Relaxed point defects in MgPK (P4/nmm)

Each is one defect in a periodic cell, named by the atoms that it adds and removes. Nearby atoms may have rearranged, and its site needn't be the most stable one. Unless it was free, the lattice is the bulk crystal's, which may come from another functional.

Si in place of one P atom (K16Mg16P15Si, charge +2, atomic moments summing to 0.4 μB), loosely relaxed in r2SCAN:
48
Lattice="0 8.8938 -7.5646 8.8938 0 -7.5646 -8.8938 0 -7.5646" pbc="T T T"
K -1.138 7.756 -20.06
K 1.046 5.645 -17.913
P -1.237 3.448 -16.627
P -5.445 7.657 -16.627
P -1.082 7.812 -16.59
P 3.338 7.701 -16.509
Mg 0.74 3.714 -15.145
Mg -1.212 5.673 -15.139
Mg -3.221 7.682 -15.138
Mg 1.098 7.82 -15.132
Mg 5.554 7.785 -15.12
Mg 3.258 5.577 -14.972
Si 1.455 1.454 -14.215
P 5.542 5.543 -13.759
P -3.355 5.539 -13.697
P 1.005 5.691 -13.665
K -5.571 3.323 -12.429
K -1.203 3.421 -12.365
K 3.392 3.392 -12.376
K -5.474 7.692 -12.366
K 3.319 7.837 -12.405
K -1.063 7.832 -12.32
K -3.248 1.045 -10.35
K 5.549 5.548 -10.387
K 1.127 1.128 -10.281
K 5.501 1.119 -10.315
K 1.12 5.5 -10.315
K -3.275 5.62 -10.229
P 3.308 3.307 -8.975
P -1.193 3.338 -8.945
P -1.06 7.834 -8.908
P -5.924 2.971 -8.315
Mg 7.698 1.227 -7.71
Mg 1.227 7.698 -7.711
Mg -5.181 0.74 -7.583
Mg -1.075 1.098 -7.568
Mg 3.339 1.108 -7.576
Mg 1.107 3.339 -7.576
Mg 5.517 3.365 -7.589
Mg 3.365 5.517 -7.59
Mg -1.109 5.555 -7.556
Mg -3.318 3.259 -7.407
P 1.141 1.142 -6.184
P 5.602 1.131 -6.193
P 1.131 5.602 -6.193
P -3.204 1.006 -6.102
K -1.058 3.32 -4.841
K 1.119 1.119 -2.728
